Relaxed crystal structures

ThRh3B2 (P6/mmm), relaxed in r2SCAN:
{"group": "P6/mmm", "cell": {"a": 5.415, "c": 3.22}, "sites": [["Th", "1a", 0, 0, 0], ["B", "2c", "1/3", "2/3", 0], ["Rh", "3g", 0.5, 0, 0.5]]}

SrRh3B2 (P6/mmm), relaxed in PBEsol:
{"group": "P6/mmm", "cell": {"a": 5.609, "c": 2.913}, "sites": [["Sr", "1a", 0, 0, 0], ["B", "2c", "1/3", "2/3", 0], ["Rh", "3g", 0.5, 0, 0.5]]}

BaRh3Si2 (P6/mmm), relaxed in PBEsol:
{"group": "P6/mmm", "cell": {"a": 5.767, "c": 3.532}, "sites": [["Ba", "1a", 0, 0, 0], ["Si", "2c", "1/3", "2/3", 0], ["Rh", "3g", 0.5, 0, 0.5]]}

Rh3PbBi2 (P6/mmm), relaxed in r2SCAN:
{"group": "P6/mmm", "cell": {"a": 5.745, "c": 4.501}, "sites": [["Pb", "1a", 0, 0, 0], ["Bi", "2d", "1/3", "2/3", 0.5], ["Rh", "3f", 0.5, 0, 0]]}

Ca2Rh3Ga (R-3m), relaxed in PBEsol:
{"group": "R-3m", "cell": {"a": 5.462, "c": 12.073}, "sites": [["Ca", "6c", 0, 0, 0.3737], ["Rh", "9d", 0.5, 0, 0.5], ["Ga", "3a", 0, 0, 0]]}

LaRh3Al2 (P6/mmm), relaxed in PBEsol:
{"group": "P6/mmm", "cell": {"a": 5.613, "c": 3.761}, "sites": [["La", "1a", 0, 0, 0], ["Al", "2c", "1/3", "2/3", 0], ["Rh", "3g", 0.5, 0, 0.5]]}
